Relaxed crystal structures

PrCoGa2 (Cmmm), relaxed in r2SCAN:
{"group": "Cmmm", "cell": {"a": 4.191, "b": 17.634, "c": 4.197}, "sites": [["Pr", "4i", 0, 0.3561, 0], ["Co", "4j", 0, 0.0705, 0.5], ["Ga", "2a", 0, 0, 0], ["Ga", "2c", 0.5, 0, 0.5], ["Ga", "4j", 0, 0.2078, 0.5]]}

PrCoIn2 (Cmmm), relaxed in r2SCAN:
{"group": "Cmmm", "cell": {"a": 4.592, "b": 18.453, "c": 4.514}, "sites": [["Pr", "4i", 0, 0.3584, 0], ["Co", "4j", 0, 0.0675, 0.5], ["In", "2a", 0, 0, 0], ["In", "2c", 0.5, 0, 0.5], ["In", "4j", 0, 0.2048, 0.5]]}

LuCoIn2 (Cmcm), relaxed in r2SCAN:
{"group": "Cmcm", "cell": {"a": 3.768, "b": 10.716, "c": 8.015}, "sites": [["Lu", "4c", 0, 0.065, 0.25], ["Co", "4c", 0, 0.7703, 0.25], ["In", "8f", 0, 0.3588, 0.0473]]}

ScCoIn2 (Fm-3m), relaxed in r2SCAN:
{"group": "Fm-3m", "cell": {"a": 6.685}, "sites": [["Sc", "4a", 0, 0, 0], ["Co", "4b", 0.5, 0.5, 0.5], ["In", "8c", 0.25, 0.25, 0.25]]}

LuCoIn2 (I4/mmm), no spin, relaxed in r2SCAN:
{"group": "I4/mmm", "cell": {"a": 4.379, "c": 16.504}, "sites": [["Lu", "4e", 0, 0, 0.1429], ["Co", "4d", 0, 0.5, 0.25], ["In", "4c", 0, 0.5, 0], ["In", "4e", 0, 0, 0.3422]]}

TbCoIn2 (Pmma), relaxed in r2SCAN:
{"group": "Pmma", "cell": {"a": 4.735, "b": 4.334, "c": 16.733}, "sites": [["Tb", "2f", 0.25, 0.5, 0.8639], ["Tb", "2f", 0.25, 0.5, 0.5839], ["Co", "2a", 0, 0, 0], ["Co", "2f", 0.25, 0.5, 0.031], ["In", "2e", 0.25, 0, 0.145], ["In", "2f", 0.25, 0.5, 0.2827], ["In", "2e", 0.25, 0, 0.7203], ["In", "2e", 0.25, 0, 0.4336]]}

NdCoIn2 (Pmma), relaxed in r2SCAN:
{"group": "Pmma", "cell": {"a": 4.779, "b": 4.421, "c": 17.119}, "sites": [["Nd", "2f", 0.25, 0.5, 0.8606], ["Nd", "2f", 0.25, 0.5, 0.5829], ["Co", "2a", 0, 0, 0], ["Co", "2f", 0.25, 0.5, 0.0225], ["In", "2e", 0.25, 0, 0.1422], ["In", "2f", 0.25, 0.5, 0.2815], ["In", "2e", 0.25, 0, 0.7188], ["In", "2e", 0.25, 0, 0.4278]]}

LuCoTl2 (Pmma), relaxed in r2SCAN:
{"group": "Pmma", "cell": {"a": 5.002, "b": 3.93, "c": 18.17}, "sites": [["Lu", "2f", 0.25, 0.5, 0.8845], ["Lu", "2f", 0.25, 0.5, 0.5934], ["Co", "2a", 0, 0, 0], ["Co", "2f", 0.25, 0.5, 0.0305], ["Tl", "2e", 0.25, 0, 0.143], ["Tl", "2f", 0.25, 0.5, 0.2906], ["Tl", "2e", 0.25, 0, 0.7367], ["Tl", "2e", 0.25, 0, 0.443]]}

YCoIn2 (Pmma), relaxed in r2SCAN:
{"group": "Pmma", "cell": {"a": 4.738, "b": 4.324, "c": 16.791}, "sites": [["Y", "2f", 0.25, 0.5, 0.8641], ["Y", "2f", 0.25, 0.5, 0.5843], ["Co", "2a", 0, 0, 0], ["Co", "2f", 0.25, 0.5, 0.031], ["In", "2e", 0.25, 0, 0.1446], ["In", "2f", 0.25, 0.5, 0.2825], ["In", "2e", 0.25, 0, 0.7207], ["In", "2e", 0.25, 0, 0.4347]]}

YCoIn2 (P2/m), relaxed in r2SCAN:
{"group": "P2/m", "cell": {"a": 4.742, "b": 4.335, "c": 16.75, "beta": 90.43}, "sites": [["Y", "2n", 0.2583, 0.5, 0.8649], ["Y", "2n", 0.2529, 0.5, 0.5842], ["Co", "1a", 0, 0, 0], ["Co", "1d", 0.5, 0, 0], ["Co", "2n", 0.2319, 0.5, 0.0288], ["In", "2m", 0.2452, 0, 0.1446], ["In", "2n", 0.2445, 0.5, 0.2818], ["In", "2m", 0.254, 0, 0.7207], ["In", "2m", 0.2481, 0, 0.4343]]}

YCoIn2 (Imma), relaxed in r2SCAN:
{"group": "Imma", "cell": {"a": 4.278, "b": 4.764, "c": 33.811}, "sites": [["Y", "4e", 0, 0.25, 0.567], ["Y", "4e", 0, 0.25, 0.7075], ["Co", "4a", 0, 0, 0], ["Co", "4e", 0, 0.25, 0.4844], ["In", "4e", 0, 0.25, 0.0727], ["In", "4e", 0, 0.25, 0.3579], ["In", "4e", 0, 0.25, 0.862], ["In", "4e", 0, 0.25, 0.2187]]}

YCoIn2 (C2/m), relaxed in r2SCAN:
{"group": "C2/m", "cell": {"a": 66.269, "b": 4.701, "c": 4.439, "beta": 91.36}, "sites": [["Y", "4i", 0.2998, 0, 0.6818], ["Y", "4i", 0.3701, 0, 0.7039], ["Y", "4i", 0.4123, 0, 0.2188], ["Y", "4i", 0.4791, 0, 0.2426], ["Co", "8j", 0.7662, 0.2551, 0.1251], ["Co", "4i", 0.7725, 0, 0.6527], ["Co", "4i", 0.2586, 0, 0.5923], ["In", "4i", 0.8025, 0, 0.1822], ["In", "4i", 0.8371, 0, 0.6958], ["In", "4i", 0.3357, 0, 0.1927], ["In", "4i", 0.876, 0, 0.2058], ["In", "4i", 0.9078, 0, 0.7172], ["In", "4i", 0.9457, 0, 0.2312], ["In", "4i", 0.4457, 0, 0.7308], ["In", "4i", 0.984, 0, 0.7443]]}
